Relaxed surfaces of YCu2P2 (P-3m1)

Miller indices refer to the conventional cell with roughly a = 3.9 Å, c = 6.4 Å. A slab's termination, or an adsorbate's site, needn't be the most stable one. Unless it was free, the lattice is the bulk crystal's, which may come from another functional.

A (0001) slab (4 Cu, 4 P and 2 Y atoms), relaxed in RPBE:
10
Lattice="3.9536 0 0 -1.9768 3.4239 0 0 0 26.4402" pbc="T T F"
Cu 1.977 1.141 7.875
P 0 2.283 8.186
Y 0 0 9.959
P 1.977 1.141 11.702
Cu 0 2.283 12.345
Cu 1.977 1.141 14.095
P 0 2.283 14.738
Y 0 0 16.481
P 1.977 1.141 18.255
Cu 0 2.283 18.565

A (0001) slab with H added as an adsorbate (12 Cu, 1 H, 12 P and 6 Y atoms), relaxed in RPBE with the first 15 atoms held:
31
Lattice="0 6.8478 0 -5.9304 3.4239 0 0 0 26.4402" pbc="T T F"
Cu -1.977 1.141 6.625
Cu -3.954 4.565 6.625
Cu 0 4.565 6.625
P -3.954 2.283 6.936
P 0 2.283 6.936
P -1.977 5.706 6.936
Y 0 0 8.709
Y -1.977 3.424 8.709
Y -3.954 6.848 8.709
P -1.977 1.141 10.452
P -3.954 4.565 10.452
P 0 4.565 10.452
Cu -3.954 2.283 11.095
Cu 0 2.283 11.095
Cu -1.977 5.706 11.095
Cu -1.977 1.141 12.834
Cu -3.954 4.565 12.834
Cu 0 4.565 12.904
P 0 2.284 13.484
P -1.975 5.706 13.484
P -3.955 9.13 13.484
Y 0 0.041 15.167
Y -2.012 3.404 15.167
Y -3.918 6.827 15.167
P -1.977 1.141 16.953
P -3.954 4.565 16.953
Cu 0 2.245 17.18
Cu -3.921 2.301 17.18
P -0.001 4.566 17.157
Cu -2.01 5.726 17.18
H -0.002 4.566 18.593
